Relaxed structures from a DFT study of a Ga dangling bond (backed by two Sb and one O) near the interface of Al2O3 on Ga-terminated GaSb(001)

They can include metastable forms and reference structures, such as a clean host or a free molecule. Learned potentials proposed many of the starting structures, and made any amorphous part.

A reaction's end (Al62Ga48H3O104Sb40, net moment 1 μB), relaxed in r2SCAN:
257
Lattice="12.2634 0 0 0 12.2634 0 -0.6517 0.1208 28.6474" pbc="T T T"
Ga 0.918 3.003 0.015
O 9.07 8.467 0.033
Ga 2.506 12.25 -0.003
Ga 2.764 6.54 0.333
Ga 5.935 2.765 0.362
Ga 0.246 8.493 0.367
Ga 7.213 9.1 0.396
Ga 8.48 6.589 0.492
H 7.169 7.51 1.084
Sb 10.748 1.859 1.402
Sb 4.572 7.956 1.664
Sb 4.226 1.362 1.751
Sb 7.434 4.468 1.816
Sb 1.358 10.562 1.758
Sb 7.964 11.115 1.755
Sb 1.627 4.697 1.88
Sb 10.67 7.365 1.922
Ga 11.967 12.229 3.067
Ga 9.184 3.072 3.24
Ga 5.817 6.156 3.209
Ga 6.016 12.164 3.201
Ga 3.006 9.194 3.344
Ga 9.16 9.217 3.26
Ga 3.022 3.032 3.401
Ga -0.068 5.985 3.49
Sb 1.307 1.481 4.724
Sb 7.561 1.512 4.712
Sb 7.524 7.635 4.722
Sb 10.628 10.743 4.824
Sb 10.604 4.513 4.948
Sb 4.508 4.607 4.89
Sb 1.483 7.645 4.858
Sb 4.508 10.73 4.861
Ga 6.094 3.048 6.297
Ga 9.041 6.159 6.333
Ga -0.062 9.219 6.309
Ga 2.919 12.273 6.301
Ga 9.052 12.267 6.31
Ga -0.121 2.97 6.427
Ga 2.957 6.108 6.41
Ga 6.041 9.145 6.356
Sb 4.496 1.555 7.801
Sb 10.651 7.691 7.809
Sb 10.564 1.478 7.937
Sb 1.417 4.578 7.914
Sb 7.552 4.577 7.872
Sb 4.486 7.623 7.931
Sb 1.422 10.732 7.875
Sb 7.566 10.728 7.873
Ga 3.003 3.053 9.393
Ga 9.062 3.08 9.444
Ga 5.995 6.036 9.433
Ga -0.128 6.162 9.396
Ga 2.899 9.159 9.41
Ga 9.165 9.219 9.358
Ga -0.113 12.238 9.43
Ga 6.015 12.298 9.358
Sb 7.651 7.594 10.773
Sb 4.446 10.753 10.811
Sb 1.436 1.552 10.899
Sb 10.612 4.643 10.93
Sb 7.499 1.576 10.992
Sb 4.491 4.503 11.039
Sb 1.357 7.663 11.031
Sb 10.657 10.712 11.001
Ga 6.095 9.186 12.094
Ga 9.125 0.067 12.435
Ga -0.054 3.151 12.408
Ga 2.964 12.276 12.401
Ga 2.916 6.064 12.496
Ga 9.068 6.147 12.478
Ga 5.968 2.985 12.723
Ga -0.146 9.211 12.666
Sb 4.71 7.625 13.643
Sb 7.456 10.718 13.694
Sb 10.687 1.639 13.941
Sb 1.363 4.602 14.13
Sb 7.633 4.652 14.123
Sb 1.476 10.842 14.072
Sb 4.29 1.415 14.176
Sb 10.398 7.725 14.189
Ga 3.428 9.346 15.08
Ga 5.702 11.715 15.365
Ga 0.091 0.374 15.536
Ga 11.809 5.962 15.526
Ga 6.288 6.484 15.55
Ga 8.456 9.107 15.481
Ga 9.48 3.358 15.566
Ga 2.367 2.665 15.9
O 2.381 7.929 16.004
O 4.83 10.147 16.099
O 6.942 8.21 16.246
O 6.028 2.97 16.303
O 10.777 4.596 16.321
O 4.403 5.622 16.279
O -0.346 9.471 16.375
O 6.963 0.106 16.617
O 1.177 1.396 16.637
Al 0.875 8.368 16.833
H 4.421 1.786 16.922
O 9.034 10.304 16.908
O 8.777 2.346 16.968
Al 3.394 6.834 16.995
Al 7.076 1.826 17.1
Al 5.395 4.36 17.08
O 11.336 12.19 17.088
O 0.322 6.723 17.173
Al 10.794 10.516 17.17
H 4.063 1.223 17.274
O 6.673 5.574 17.315
Al 5.779 9.013 17.399
O 4.25 8.183 17.823
O 11.27 2.483 17.883
Al 11.493 4.179 17.887
Al 7.835 11.258 17.913
O 6.204 10.541 18.27
Al 0.11 1.017 18.369
O 1.579 8.937 18.383
Al 9.733 1.736 18.479
O 4.47 3.816 18.543
O 0.949 4.301 18.463
O 9.071 6.916 18.511
O 2.729 6.248 18.573
Al 7.45 6.438 18.617
O 8.521 0.372 18.734
O 6.402 1.862 18.75
Al 0.778 6.088 18.853
O 6.543 7.96 18.892
O 11.131 10.138 18.875
O 1.116 11.744 18.863
O 4.04 0.414 19.051
O 11.219 5.449 19.073
Al 3.183 8.671 19.139
Al 4.726 2.095 19.155
Al 0.596 10.149 19.211
O 1.527 1.773 19.416
Al 3.665 5.037 19.538
Al 5.14 11.276 19.533
O 8.818 2.715 19.676
O 8.343 10.104 19.668
O 3.584 10.298 19.707
Al 2.423 0.245 19.775
O 10.997 1.06 19.758
Al 10.178 6.643 19.766
Al 1.15 3.374 19.963
Al 7.606 1.302 20.103
O 7.4 5.411 20.114
Al 9.979 9.902 20.146
Al 7.043 9.008 20.183
O 0.738 6.979 20.34
O 2.585 4.197 20.645
O 10.172 8.243 20.602
O 6.122 0.177 20.685
O 4.745 5.905 20.657
O 4.202 2.24 20.845
O 5.787 10.045 20.804
O 3.239 8.206 20.916
O 0.809 9.716 20.864
Al 8.057 3.881 20.951
O -0.068 3.554 21.203
Al 10.307 1.801 21.263
O 6.901 2.593 21.27
O 8.851 0.696 21.447
O 2.63 11.769 21.439
Al 6.457 6.122 21.541
O 10.361 6.061 21.561
Al 3.347 10.077 21.597
O 7.158 7.877 21.667
Al 1.313 7.958 21.67
O 10.514 10.605 21.74
O 9.566 3.441 21.851
Al 3.815 6.804 21.883
Al 5.523 1.837 21.951
Al 10.931 4.487 21.991
Al 3.054 3.122 22.055
Al 6.186 11.28 22.093
O 1.781 1.848 22.22
Al 10.511 7.681 22.22
Al -0.071 10.174 22.316
O 7.327 4.883 22.477
Al 9.207 11.617 22.471
O 7.784 10.521 22.593
O 11.378 1.571 22.715
O 2.278 6.612 22.706
O -0.224 8.374 22.717
O 2.168 9.321 22.843
Al 1.974 0.27 22.874
O 4.644 10.615 22.864
O 5.172 6.524 22.986
O 6.139 0.618 23.13
Al 0.451 2.846 23.067
Al 7.687 8.8 23.141
O 4.502 2.832 23.167
O 1.97 3.945 23.287
O 0.504 11.559 23.316
O 9.285 8 23.471
O 11.61 4.277 23.579
O 9.864 12.14 23.982
O 3.288 0.468 24.099
Al 7.819 4.402 24.056
Al 2.071 5.486 24.114
Al 11.591 0.471 24.179
Al 4.234 11.253 24.438
Al 6.94 1.273 24.589
Al 3.998 2.04 24.644
O 8.069 2.704 24.607
O 9.191 5.321 24.625
Al 5.084 5.875 24.616
Al 1.932 9.103 24.553
O 6.902 9.01 24.689
O 0.524 1.79 24.759
Al 9.491 7.001 24.971
O 6.456 4.894 25.143
O 3.573 5.122 25.067
Al 11.336 4.958 25.189
O 2.979 10.324 25.202
O 7.622 12.092 25.216
O 0.805 5.582 25.323
O 2.314 7.561 25.317
O 0.385 9.112 25.424
O 5.455 1.621 25.546
O 11.078 6.772 25.594
Al 9.404 11.994 25.745
O 5.139 7.215 25.753
Al 7.001 10.464 25.833
O 5.35 11.295 25.81
O 11.284 11.808 25.827
O 3 2.638 25.914
Al 0.516 7.28 26.05
Al 9.181 2.933 26.128
O 10.743 3.673 26.217
O 8.613 7.817 26.184
Al 1.291 2.315 26.277
Al 6.764 7.791 26.305
Al -0.146 10.433 26.512
O 8.751 10.505 26.483
Al 3.586 7.478 26.58
O 9.197 1.252 26.72
Al 3.179 4.353 26.751
Al 5.165 0.474 26.929
Al 6.563 4.635 26.96
Al 3.011 10.484 26.981
O 6.413 9.296 27.167
O 7.889 3.475 27.259
O 1.412 3.84 27.261
Al 9.283 9.07 27.281
O 1.331 10.946 27.313
O 4.93 3.982 27.439
O 6.96 6.307 27.44
O 3.111 6.028 27.506
O 3.476 8.927 27.484
O 10.997 9.447 27.523
O 3.618 12.089 27.542
O 0.837 1.458 27.799
O 0.686 7.457 27.886
O 6.227 1.287 28.116
Ga 8.103 1.649 28.274

A reaction's end (Al62Ga48H3O104Sb40, net moment 1 μB), relaxed in r2SCAN:
257
Lattice="12.2634 0 0 0 12.2634 0 -0.6517 0.1208 28.6474" pbc="T T T"
Ga 0.915 3.002 0.001
O 9.069 8.474 0.04
Ga 2.762 6.535 0.335
Ga 5.937 2.764 0.361
Ga 0.248 8.494 0.367
Ga 7.209 9.105 0.4
Ga 8.481 6.596 0.494
H 7.171 7.513 1.089
Sb 10.745 1.859 1.394
Sb 4.572 7.957 1.662
Sb 4.227 1.365 1.754
Sb 7.436 4.471 1.816
Sb 1.36 10.567 1.756
Sb 7.967 11.12 1.755
Sb 1.622 4.695 1.874
Sb 10.672 7.371 1.925
Ga 11.968 12.234 3.062
Ga 9.188 3.075 3.235
Ga 5.82 6.161 3.207
Ga 6.021 12.171 3.199
Ga 3.01 9.203 3.34
Ga 9.162 9.225 3.259
Ga 3.024 3.041 3.398
Ga -0.064 5.989 3.488
Sb 1.305 1.494 4.72
Sb 7.566 1.519 4.712
Sb 7.524 7.643 4.721
Sb 10.629 10.751 4.825
Sb 10.606 4.518 4.944
Sb 4.509 4.617 4.891
Sb 1.489 7.651 4.854
Sb 4.511 10.738 4.86
Ga 2.924 0.029 6.288
Ga 6.099 3.057 6.292
Ga 9.044 6.165 6.325
Ga -0.056 9.226 6.302
Ga 9.055 12.274 6.315
Ga -0.125 2.975 6.429
Ga 2.961 6.121 6.412
Ga 6.044 9.155 6.356
Sb 4.502 1.566 7.798
Sb 10.651 7.702 7.8
Sb 10.56 1.487 7.949
Sb 1.42 4.583 7.911
Sb 7.56 4.585 7.868
Sb 4.49 7.638 7.936
Sb 7.564 10.739 7.879
Sb 1.422 10.759 7.856
Ga 6.019 0.053 9.367
Ga 3.008 3.061 9.39
Ga 6.006 6.042 9.427
Ga -0.13 6.168 9.382
Ga 2.913 9.211 9.39
Ga 9.17 9.229 9.355
Ga -0.107 12.245 9.434
Ga 9.05 3.084 9.46
Sb 7.655 7.604 10.767
Sb 4.446 10.788 10.829
Sb 1.456 1.55 10.905
Sb 10.616 4.654 10.93
Sb 7.478 1.593 11.027
Sb 4.499 4.51 11.032
Sb 1.337 7.726 10.975
Sb 10.651 10.729 11.003
Ga 6.109 9.213 12.083
Ga -0.037 3.143 12.401
Ga 2.957 6.172 12.392
Ga 9.135 0.091 12.451
Ga 9.059 6.145 12.473
Ga 2.953 12.277 12.45
Ga -0.161 9.218 12.665
Ga 5.937 2.998 12.78
Sb 4.736 7.65 13.627
Sb 7.467 10.729 13.697
Sb 10.715 1.651 13.962
Sb 1.319 4.807 13.957
Sb 7.636 4.653 14.129
Sb 1.461 10.82 14.09
Sb 10.38 7.726 14.183
Sb 4.28 1.375 14.272
Ga 3.432 9.331 15.084
Ga 5.711 11.682 15.396
Ga 8.445 9.106 15.482
Ga 0.077 0.341 15.568
Ga 9.479 3.353 15.578
Ga 11.786 5.983 15.555
Ga 6.297 6.478 15.555
H 2.369 3.753 16.037
O 2.398 7.912 16.013
O 4.831 10.123 16.107
O 6.934 8.206 16.236
Ga 2.677 2.245 16.31
O 6.019 2.972 16.304
O 10.799 4.582 16.32
O 4.491 5.666 16.299
O -0.341 9.447 16.373
O 6.979 0.085 16.615
O 1.174 1.255 16.732
Al 0.89 8.357 16.842
O 9.03 10.275 16.914
O 8.764 2.332 16.959
Al 3.42 6.83 17.012
Al 7.053 1.812 17.094
Al 5.469 4.38 17.119
O 11.3 12.158 17.1
O 0.327 6.714 17.178
Al 10.79 10.478 17.18
O 6.776 5.567 17.295
Al 5.788 8.997 17.414
H 3.714 1.999 17.476
O 4.261 8.177 17.844
O 11.267 2.46 17.872
Al 11.506 4.154 17.892
Al 7.843 11.241 17.926
O 6.212 10.526 18.27
Al 0.101 0.983 18.396
O 1.583 8.924 18.392
Al 9.721 1.729 18.475
O 0.955 4.288 18.471
O 9.112 6.943 18.522
O 4.587 3.927 18.604
O 2.733 6.255 18.585
Al 7.497 6.44 18.619
O 8.512 0.367 18.736
O 6.358 1.832 18.729
Al 0.782 6.071 18.861
O 6.567 7.95 18.888
O 11.135 10.098 18.881
O 1.1 11.724 18.91
O 4.043 0.354 19.005
Al 4.643 2.09 19.033
O 11.22 5.427 19.074
Al 3.183 8.648 19.157
Al 0.597 10.124 19.23
O 1.522 1.76 19.427
Al 5.135 11.263 19.526
Al 3.696 5.07 19.569
O 8.789 2.716 19.652
O 8.355 10.101 19.665
O 3.59 10.266 19.727
Al 2.442 0.235 19.768
O 10.983 1.056 19.762
Al 10.208 6.641 19.782
Al 1.163 3.366 19.968
Al 7.578 1.307 20.081
O 7.42 5.42 20.117
Al 7.057 9.001 20.182
Al 9.985 9.889 20.158
O 0.72 6.968 20.346
O 2.597 4.204 20.64
O 10.169 8.236 20.631
O 6.107 0.172 20.692
O 4.76 5.941 20.69
O 4.167 2.203 20.777
O 5.805 10.037 20.799
Al 8.047 3.872 20.941
O 3.218 8.19 20.934
O 0.807 9.69 20.881
O -0.052 3.554 21.21
Al 10.295 1.784 21.27
O 6.886 2.588 21.258
O 8.837 0.69 21.446
O 2.633 11.758 21.439
Al 6.469 6.128 21.543
O 10.373 6.051 21.572
Al 3.335 10.068 21.603
Al 1.309 7.942 21.679
O 7.17 7.876 21.671
O 10.518 10.604 21.746
O 9.568 3.43 21.828
Al 5.502 1.785 21.877
Al 3.826 6.82 21.92
Al 3.059 3.096 22.023
Al 10.934 4.473 21.99
Al 6.186 11.266 22.092
O 1.775 1.834 22.211
Al 10.51 7.667 22.242
Al -0.072 10.159 22.33
O 7.325 4.878 22.475
Al 9.203 11.613 22.47
O 7.787 10.512 22.599
O 11.374 1.565 22.714
O 2.279 6.603 22.721
O -0.224 8.359 22.735
Al 1.97 0.26 22.868
O 2.163 9.316 22.856
O 4.644 10.593 22.863
O 5.186 6.547 23.015
O 6.125 0.602 23.118
Al 0.455 2.836 23.059
O 4.497 2.796 23.118
Al 7.69 8.794 23.149
O 1.98 3.923 23.279
O 0.502 11.552 23.32
O 9.282 7.985 23.488
O 11.609 4.265 23.581
O 9.862 12.137 23.982
O 3.281 0.458 24.095
Al 7.809 4.399 24.055
Al 2.073 5.459 24.107
Al 11.59 0.466 24.178
Al 4.234 11.248 24.431
Al 6.932 1.271 24.564
Al 3.996 2.036 24.614
O 8.066 2.702 24.601
O 9.181 5.309 24.64
Al 5.085 5.882 24.631
Al 1.93 9.103 24.565
O 6.903 9.007 24.698
O 0.526 1.784 24.755
Al 9.49 6.988 24.988
O 6.453 4.894 25.149
O 3.576 5.118 25.067
Al 11.347 4.948 25.191
O 2.983 10.321 25.208
O 7.618 12.097 25.212
O 0.813 5.576 25.319
O 2.312 7.568 25.339
O 0.38 9.111 25.429
O 5.451 1.626 25.527
O 11.082 6.758 25.6
Al 9.4 11.997 25.741
O 5.138 7.216 25.774
Al 6.999 10.47 25.833
O 5.347 11.297 25.808
O 11.282 11.809 25.829
O 3.008 2.636 25.898
Al 0.521 7.275 26.05
Al 9.181 2.937 26.117
O 10.75 3.667 26.223
O 8.617 7.819 26.196
Al 1.3 2.308 26.267
Al 6.766 7.797 26.31
Al -0.147 10.435 26.514
O 8.747 10.512 26.487
Al 3.585 7.484 26.596
O 9.199 1.256 26.715
Al 3.184 4.35 26.747
Al 5.161 0.486 26.913
Al 6.565 4.637 26.962
Al 3.016 10.488 26.982
O 6.414 9.302 27.173
O 7.893 3.477 27.257
O 1.42 3.833 27.255
Al 9.281 9.078 27.287
O 1.333 10.947 27.313
O 4.932 3.982 27.442
O 6.964 6.308 27.445
O 3.112 6.026 27.511
O 3.48 8.934 27.5
O 10.996 9.453 27.53
O 3.618 12.097 27.541
O 0.84 1.457 27.793
O 0.685 7.455 27.889
O 6.224 1.293 28.107
Ga 8.1 1.658 28.259
Ga 1.857 12.372 28.639

A reaction's end (Al62Ga48H3O104Sb40, net moment 1 μB), relaxed in r2SCAN:
257
Lattice="12.2634 0 0 0 12.2634 0 -0.6517 0.1208 28.6474" pbc="T T T"
Ga 0.91 3.014 0
O 9.075 8.483 0.039
Ga 2.504 12.262 -0.001
Ga 2.762 6.543 0.33
Ga 5.932 2.77 0.363
Ga 0.247 8.498 0.365
Ga 7.221 9.112 0.396
Ga 8.481 6.597 0.496
H 7.166 7.52 1.079
Sb 10.739 1.855 1.404
Sb 4.566 7.955 1.668
Sb 4.223 1.361 1.752
Sb 7.428 4.47 1.819
Sb 1.354 10.563 1.76
Sb 7.957 11.116 1.772
Sb 1.618 4.696 1.873
Sb 10.667 7.368 1.922
Ga 11.951 12.217 3.067
Ga 9.168 3.059 3.241
Ga 5.803 6.148 3.211
Ga 6 12.152 3.209
Ga 2.991 9.181 3.347
Ga 9.143 9.207 3.269
Ga 3.003 3.022 3.399
Ga 12.18 5.969 3.487
Sb 1.292 1.466 4.726
Sb 7.547 1.499 4.717
Sb 7.509 7.62 4.729
Sb 10.615 10.73 4.83
Sb 10.59 4.497 4.949
Sb 4.489 4.596 4.889
Sb 1.468 7.626 4.857
Sb 4.492 10.714 4.868
Ga 6.07 3.03 6.293
Ga 9.023 6.138 6.337
Ga -0.079 9.195 6.307
Ga 2.899 12.252 6.305
Ga 9.037 12.251 6.317
Ga -0.137 2.953 6.43
Ga 2.941 6.094 6.417
Ga 6.024 9.127 6.366
Sb 4.478 1.535 7.801
Sb 10.634 7.671 7.811
Sb 10.551 1.457 7.946
Sb 1.404 4.556 7.919
Sb 7.526 4.554 7.869
Sb 4.471 7.605 7.946
Sb 1.407 10.698 7.875
Sb 7.549 10.711 7.88
Ga 2.987 3.027 9.399
Ga 9.026 3.051 9.441
Ga 5.975 6.005 9.443
Ga -0.145 6.141 9.394
Ga 2.881 9.138 9.431
Ga 9.148 9.197 9.362
Ga -0.124 12.2 9.428
Ga 5.991 12.277 9.363
Sb 7.63 7.574 10.775
Sb 4.422 10.747 10.831
Sb 1.431 1.505 10.896
Sb 10.577 4.62 10.908
Sb 7.471 1.548 11.006
Sb 1.34 7.626 11.043
Sb 10.639 10.689 11.006
Sb 4.468 4.472 11.055
Ga 6.056 9.152 12.093
Ga -0.115 3.081 12.346
Ga 9.095 12.294 12.445
Ga 2.878 6.013 12.524
Ga 9.057 6.129 12.474
Ga 2.957 12.269 12.454
Ga 5.952 2.965 12.749
Ga -0.154 9.19 12.664
Sb 4.695 7.579 13.643
Sb 7.44 10.667 13.698
Sb 10.657 1.607 13.94
Sb 1.308 4.456 14.073
Sb 7.632 4.631 14.124
Sb 1.464 10.81 14.088
Sb 10.399 7.698 14.187
Sb 4.32 1.373 14.266
Ga 3.428 9.308 15.085
Ga 5.719 11.667 15.398
Ga 0.059 0.341 15.535
Ga 11.8 5.913 15.506
Ga 8.459 9.072 15.489
Ga 9.475 3.343 15.577
Ga 6.308 6.451 15.567
Ga 2.412 2.54 15.94
O 2.385 7.914 16.026
O 4.838 10.108 16.1
O 5.99 2.916 16.32
O 10.751 4.591 16.347
O 4.565 5.685 16.349
O 6.946 8.17 16.255
H 2.526 5.096 16.415
O -0.352 9.452 16.379
O 6.978 0.073 16.634
O 1.15 1.346 16.645
H 1.937 5.537 16.562
Al 0.869 8.349 16.84
O 9.031 10.271 16.913
O 8.773 2.324 16.97
Al 3.4 6.808 17.023
Al 7.072 1.795 17.097
Al 5.489 4.342 17.127
O 11.301 12.178 17.091
O 0.307 6.704 17.187
Al 10.786 10.495 17.174
O 6.82 5.493 17.334
Al 5.783 8.984 17.398
O 4.251 8.181 17.827
O 11.274 2.485 17.889
Al 11.482 4.185 17.913
Al 7.851 11.23 17.934
O 6.213 10.514 18.262
Al 0.109 1.009 18.365
O 1.565 8.93 18.389
Al 9.739 1.722 18.476
O 0.945 4.314 18.484
O 9.108 6.975 18.538
O 4.493 3.841 18.56
Al 7.503 6.439 18.624
O 8.524 0.362 18.742
O 2.746 6.295 18.653
O 6.423 1.887 18.751
O 1.116 11.737 18.836
O 4.061 0.473 18.893
Al 0.77 6.098 18.893
O 6.548 7.938 18.892
O 11.124 10.131 18.881
O 11.213 5.448 19.109
Al 3.181 8.685 19.125
Al 4.748 2.119 19.158
Al 0.59 10.15 19.21
O 1.536 1.764 19.403
Al 5.136 11.306 19.474
Al 3.683 5.055 19.567
O 3.57 10.347 19.646
Al 2.465 0.231 19.692
O 8.843 2.709 19.685
O 8.33 10.106 19.665
O 11.002 1.05 19.758
Al 10.199 6.669 19.8
Al 1.161 3.36 19.965
Al 7.613 1.309 20.099
O 7.439 5.429 20.132
Al 7.018 9.014 20.174
Al 9.968 9.91 20.152
O 0.714 7.012 20.365
O 2.596 4.192 20.645
O 10.173 8.265 20.641
O 6.114 0.178 20.651
O 4.767 5.915 20.681
O 4.198 2.218 20.839
O 5.745 10.052 20.785
O 3.271 8.247 20.905
O 0.815 9.742 20.867
Al 8.069 3.89 20.955
O -0.059 3.561 21.202
Al 10.306 1.814 21.254
O 6.899 2.608 21.255
O 2.683 11.797 21.394
O 8.844 0.712 21.451
Al 6.474 6.136 21.548
O 10.383 6.083 21.592
Al 3.397 10.097 21.574
O 7.154 7.897 21.666
Al 1.324 7.997 21.679
O 10.508 10.633 21.734
Al 5.526 1.857 21.949
O 9.574 3.458 21.854
Al 3.839 6.845 21.889
Al 10.944 4.499 21.993
Al 3.055 3.127 22.055
Al 6.183 11.294 22.07
O 1.782 1.861 22.219
Al 10.529 7.703 22.25
Al -0.081 10.207 22.305
O 7.323 4.887 22.485
Al 9.202 11.634 22.473
O 7.779 10.532 22.574
O 11.377 1.583 22.709
O 2.294 6.636 22.696
O -0.209 8.415 22.735
Al 2 0.273 22.831
O 2.207 9.342 22.833
O 4.665 10.63 22.869
O 5.188 6.559 22.999
O 6.156 0.635 23.108
Al 0.455 2.854 23.069
Al 7.69 8.816 23.14
O 4.506 2.848 23.159
O 1.975 3.959 23.282
O 0.523 11.58 23.294
O 9.286 8.016 23.483
O 11.616 4.284 23.583
O 9.875 12.145 23.979
O 3.298 0.478 24.077
Al 7.819 4.414 24.063
Al 2.082 5.503 24.104
Al 11.603 0.484 24.17
Al 4.241 11.265 24.438
Al 1.943 9.122 24.542
Al 6.949 1.282 24.578
Al 4.002 2.049 24.634
O 8.075 2.716 24.605
O 9.187 5.332 24.636
Al 5.091 5.893 24.62
O 6.91 9.024 24.69
O 0.522 1.808 24.758
Al 9.492 7.011 24.98
O 6.456 4.905 25.149
O 3.58 5.135 25.061
Al 11.35 4.97 25.19
O 2.983 10.342 25.204
O 7.632 12.1 25.2
O 0.817 5.602 25.314
O 2.324 7.58 25.31
O 0.399 9.128 25.424
O 5.461 1.629 25.533
O 11.086 6.785 25.585
Al 9.413 12.007 25.74
O 5.146 7.229 25.762
Al 7.008 10.477 25.831
O 5.359 11.308 25.809
O 11.296 11.819 25.821
O 3.007 2.646 25.906
Al 0.526 7.298 26.043
Al 9.189 2.949 26.125
O 10.751 3.691 26.224
O 8.618 7.832 26.193
Al 1.297 2.324 26.272
Al 6.77 7.804 26.31
Al -0.139 10.445 26.512
O 8.755 10.524 26.489
Al 3.589 7.494 26.581
O 9.203 1.266 26.712
Al 3.183 4.365 26.744
Al 5.168 0.488 26.923
Al 6.564 4.645 26.964
Al 3.014 10.498 26.982
O 6.419 9.31 27.168
O 7.894 3.486 27.257
O 1.416 3.85 27.251
Al 9.286 9.088 27.286
O 1.335 10.959 27.319
O 4.931 3.991 27.439
O 6.966 6.316 27.444
O 3.111 6.04 27.5
O 3.48 8.942 27.486
O 11.002 9.459 27.521
O 3.622 12.105 27.536
O 0.838 1.47 27.794
O 0.688 7.466 27.881
O 6.23 1.299 28.111
Ga 8.104 1.668 28.264
